Relaxed surfaces of Ba2Zr2Al7Te (P-3m1)

Miller indices refer to the conventional cell with roughly a = 5.3 Å, c = 12.6 Å. A slab's termination, or an adsorbate's site, needn't be the most stable one. Unless it was free, the lattice is the bulk crystal's, which may come from another functional.

A (0001) slab (14 Al, 4 Ba, 2 Te and 4 Zr atoms), relaxed in r2SCAN:
24
Lattice="5.2424 0 0 0 9.0802 0 0 0 29.1871" pbc="T T F"
Te 0 9.056 8.29
Ba 2.621 1.328 9.775
Ba 0 6.225 9.908
Al 1.282 3.766 12.396
Al 3.96 3.766 12.396
Al 2.621 6.096 12.382
Al 0 1.533 12.541
Al 1.337 8.311 12.551
Al 3.905 8.311 12.551
Zr 2.621 1.512 13.979
Zr 0 6.052 13.967
Al 2.621 4.546 14.511
Al 0 9.074 14.676
Zr 0 3.028 15.208
Zr 2.621 7.568 15.22
Al 2.621 3.007 16.646
Al 1.284 5.309 16.637
Al 3.958 5.309 16.637
Al 1.339 0.775 16.791
Al 3.903 0.775 16.791
Al 0 7.524 16.805
Ba 2.621 7.395 19.279
Ba 0 3.213 19.412
Te 2.621 4.564 20.897

A (11-24) slab (35 Al, 10 Ba, 5 Te and 10 Zr atoms), relaxed in r2SCAN:
60
Lattice="9.0802 0 0 0 17.0043 0 0 0 26.6744" pbc="T T F"
Al 1.521 8.761 7.915
Ba 1.269 5.094 8.546
Al 3.763 8.145 8.825
Al 8.319 8.043 8.904
Zr 6.056 10.013 8.904
Al 0.011 10.499 9.094
Al 5.105 12.773 9.193
Te 8.996 2.048 9.444
Al 0.846 13.078 9.486
Zr 2.931 10.926 9.611
Al 6.061 7.224 9.838
Al 7.475 12.261 10.195
Ba 7.577 15.916 10.159
Ba 6.107 3.429 10.582
Zr 1.498 8.377 10.936
Al 3.759 6.378 10.967
Al 8.271 6.473 10.991
Al 4.519 8.888 11.219
Al 5.297 11.417 11.401
Te 4.683 0.404 11.468
Al 0.71 11.328 11.473
Zr 7.531 9.389 11.616
Ba 3.053 14.35 11.976
Al 1.55 5.628 12.064
Ba 1.582 1.867 12.486
Al 2.975 10.555 12.503
Zr 6.034 6.817 12.94
Al 8.323 4.808 13.118
Al 3.788 4.856 13.103
Al 0 7.307 13.337
Te 0 15.809 13.337
Al 0.758 9.806 13.557
Al 5.292 9.757 13.571
Zr 3.046 7.797 13.734
Al 6.105 4.059 14.171
Ba 7.498 12.746 14.188
Al 7.53 8.985 14.61
Ba 6.027 0.264 14.699
Zr 1.549 5.225 15.059
Al 8.37 3.285 15.202
Te 4.397 14.209 15.206
Al 3.783 3.197 15.273
Al 4.561 5.726 15.455
Zr 7.583 6.237 15.738
Al 0.809 8.14 15.683
Al 5.321 8.235 15.707
Ba 2.973 11.185 16.092
Al 1.606 2.353 16.479
Ba 1.503 15.702 16.516
Al 3.02 7.39 16.836
Zr 6.149 3.688 17.063
Al 8.235 1.536 17.188
Te 0.084 12.565 17.23
Al 3.975 1.84 17.481
Al 9.069 4.115 17.58
Zr 3.024 4.601 17.77
Al 5.317 6.469 17.849
Al 0.761 6.571 17.771
Ba 7.811 9.52 18.129
Al 7.559 5.853 18.759

A (11-26) slab (49 Al, 14 Ba, 7 Te and 14 Zr atoms), relaxed in r2SCAN:
84
Lattice="9.0802 0 0 0 20.6534 0 0 0 27.566" pbc="T T F"
Al 8.266 6.321 7.908
Al 3.643 6.611 7.905
Zr 6.036 8.182 8.277
Al 0.166 8.52 8.478
Ba 5.797 1.467 8.668
Al 6 5.366 8.663
Al 3.065 12.187 8.695
Te 4.441 18.926 8.893
Zr 3.037 9.086 9.244
Al 5.216 10.923 9.177
Al 0.875 11.005 9.234
Ba 3.067 15.753 9.16
Al 3.696 4.347 9.531
Al 8.255 4.351 9.547
Zr 1.467 6.23 9.881
Al 7.567 10.094 9.906
Ba 1.555 20.071 10.347
Al 1.519 3.28 10.404
Al 4.538 6.689 10.364
Te 0.098 16.774 10.505
Ba 7.592 13.613 10.655
Zr 7.537 7.127 10.875
Al 0.734 8.984 11.018
Al 5.352 9.118 11.057
Al 8.292 2.221 11.241
Al 3.732 2.374 11.302
Zr 6.019 4.271 11.589
Ba 6.161 18.217 11.828
Al 9.046 4.635 12.029
Al 2.981 8.067 11.971
Te 4.635 14.991 12.146
Al 6.078 1.309 12.18
Ba 3.034 11.771 12.242
Zr 3.02 5.087 12.55
Al 0.751 7.049 12.742
Al 5.297 7.063 12.84
Al 3.776 0.295 13.068
Al 8.319 0.363 13.058
Zr 1.515 2.3 13.334
Al 7.521 6.043 13.645
Ba 1.552 16.214 13.646
Al 4.54 2.689 13.783
Te 0 13.016 13.783
Ba 7.528 9.818 13.92
Al 1.559 19.989 13.921
Zr 7.565 3.078 14.232
Al 0.761 5.015 14.508
Al 5.304 5.083 14.498
Al 3.783 18.969 14.726
Al 8.329 18.983 14.824
Zr 6.06 0.291 15.016
Ba 6.046 14.26 15.324
Al 3.003 4.069 15.386
Te 4.445 11.041 15.42
Al 0.034 0.743 15.537
Al 6.099 17.965 15.595
Ba 2.92 7.815 15.738
Zr 3.061 1.107 15.977
Al 5.348 3.004 16.264
Al 0.788 3.157 16.325
Al 3.728 16.914 16.509
Al 8.347 17.047 16.548
Zr 1.544 18.905 16.691
Ba 1.488 12.418 16.911
Te 8.982 9.258 17.061
Al 7.561 2.098 17.162
Ba 7.525 5.961 17.219
Al 4.542 19.342 17.202
Al 1.513 15.937 17.661
Zr 7.613 19.801 17.685
Al 0.825 1.027 18.019
Al 5.384 1.032 18.035
Al 8.205 15.027 18.332
Zr 6.043 16.945 18.322
Ba 6.013 10.278 18.406
Al 3.864 15.108 18.389
Te 4.639 7.106 18.673
Al 3.08 0.012 18.903
Ba 3.283 3.911 18.898
Al 6.015 13.844 18.871
Al 8.914 17.511 19.088
Zr 3.044 17.85 19.29
Al 5.437 19.421 19.661
Al 0.815 19.711 19.658

A (11-25) slab (42 Al, 12 Ba, 6 Te and 12 Zr atoms), relaxed in r2SCAN with the first 27 atoms held:
72
Lattice="9.0802 0 0 4.5401 18.7345 0 0 0 28.1376" pbc="T T F"
Al 9.853 10.148 11.828
Te 4.54 16.183 12.196
Al 8.308 3.444 12.602
Al 3.768 3.483 12.563
Zr 6.053 5.465 12.707
Al 2.995 9.25 12.745
Ba 12.107 12.987 12.736
Al 9.08 5.899 13.132
Al 6.085 2.547 13.519
Ba 10.594 17.544 13.529
Zr 3.027 6.332 13.557
Al 5.313 8.314 13.702
Al 9.853 8.353 13.663
Te 9.08 14.349 14.069
Al 8.308 1.649 14.436
Al 3.768 1.611 14.475
Zr 1.513 3.631 14.581
Al 7.535 7.417 14.619
Ba 7.567 11.154 14.609
Al 4.54 4.065 15.005
Al 1.545 0.713 15.392
Zr 7.567 4.499 15.43
Ba 6.053 15.71 15.402
Al 5.313 6.519 15.536
Al 9.853 6.481 15.575
Te 4.54 12.515 15.942
Al 8.308 18.55 16.309
Al 10.63 8.068 7.88
Ba 1.52 4.714 8.027
Al 8.346 7.221 8.839
Al 3.777 7.353 8.76
Zr 6.079 9.155 9.088
Al 9.143 9.601 9.37
Al 6.072 6.264 9.645
Al 5.133 11.855 9.74
Zr 2.969 9.982 9.922
Ba 5.883 2.394 10.047
Al 9.943 12.118 10.038
Te 8.942 18.043 10.481
Al 8.289 5.321 10.643
Al 3.767 5.297 10.662
Al 7.51 11.208 10.662
Zr 10.592 7.285 10.9
Ba 7.552 14.835 10.927
Al 4.541 7.74 11.251
Al 1.54 4.373 11.611
Zr 7.551 8.178 11.695
Al 5.323 10.217 11.746
Ba 1.52 0.535 11.78
Zr 6.072 1.768 16.424
Al 12.841 18.473 16.387
Al 3.003 5.573 16.505
Ba 3.124 9.408 16.616
Al 9.076 2.224 16.88
Ba 10.641 13.818 17.238
Zr 3.034 2.695 17.252
Al 5.335 4.604 17.455
Al 9.85 4.671 17.461
Te 9.207 10.713 17.545
Al 10.66 17.47 17.464
Al 8.22 16.575 18.084
Ba 7.593 7.753 18.244
Zr 6.125 18.717 18.231
Al 13.038 16.844 18.398
Al 7.54 3.683 18.482
Al 4.51 0.338 18.766
Zr 7.541 0.798 19.039
Al 0.76 2.627 19.35
Al 5.278 2.731 19.292
Te 4.552 8.22 19.455
Al 2.983 1.834 20.187
Ba 3.131 5.414 20.214

A (01-13) slab (28 Al, 8 Ba, 4 Te and 8 Zr atoms), relaxed in r2SCAN with the first 19 atoms held:
48
Lattice="5.2424 0 0 -2.6212 19.0978 0 0 0 29.3944" pbc="T T F"
Ba 2.621 10.912 12.343
Al 1.338 7.414 12.641
Al 3.905 7.414 12.641
Te 2.621 14.406 13.106
Al 1.283 2.3 13.571
Al 3.959 2.3 13.571
Ba 2.621 17.9 13.869
Zr 2.621 4.971 14.069
Al 0 9.067 14.265
Al 0 6.476 14.697
Al 0 3.885 15.129
Zr 2.621 7.981 15.325
Ba 0 14.149 15.526
Al -1.283 10.652 15.823
Al 1.283 10.652 15.823
Te 0 17.644 16.288
Al 1.338 5.537 16.754
Al 3.905 5.537 16.754
Ba 2.621 2.04 17.051
Al 0 2.47 7.919
Al 0 0.029 8.144
Zr 2.621 1.511 8.99
Al 1.287 4.081 9.442
Al 3.956 4.081 9.442
Ba 0 7.866 9.451
Te 0 11.27 10.124
Al -1.303 18.149 10.174
Al 1.303 18.149 10.174
Ba 0 14.638 10.78
Zr 0 1.687 11.005
Al 2.621 5.863 10.985
Al 2.621 3.241 11.523
Al 2.621 0.593 11.887
Zr 0 4.757 12.137
Zr 0 8.183 17.258
Al 2.621 12.319 17.494
Al 2.621 9.667 17.896
Al 2.621 7.06 18.427
Zr 0 11.241 18.433
Ba 2.621 17.379 18.596
Al -1.314 13.848 19.152
Al 1.314 13.848 19.152
Te 0 1.665 19.271
Ba 0 5.095 19.951
Al 1.282 8.828 20.018
Al 3.961 8.828 20.018
Zr 2.621 11.332 20.347
Al 0 10.746 21.335

A (0001) slab (7 Al, 2 Ba, 1 Te and 2 Zr atoms), relaxed in r2SCAN with the first 5 atoms held:
12
Lattice="5.2424 0 0 -2.6212 4.5401 0 0 0 26.5234" pbc="T T F"
Ba 2.621 1.513 11.711
Al 0 1.545 14.374
Al -1.283 3.768 14.374
Al 1.283 3.768 14.374
Zr 2.621 1.513 15.892
Ba 0 3.027 7.995
Te 0 0 9.679
Al 0 0 16.516
Zr 0 3.027 17.152
Al 1.336 0.771 18.65
Al 3.906 0.771 18.65
Al 2.621 2.997 18.65
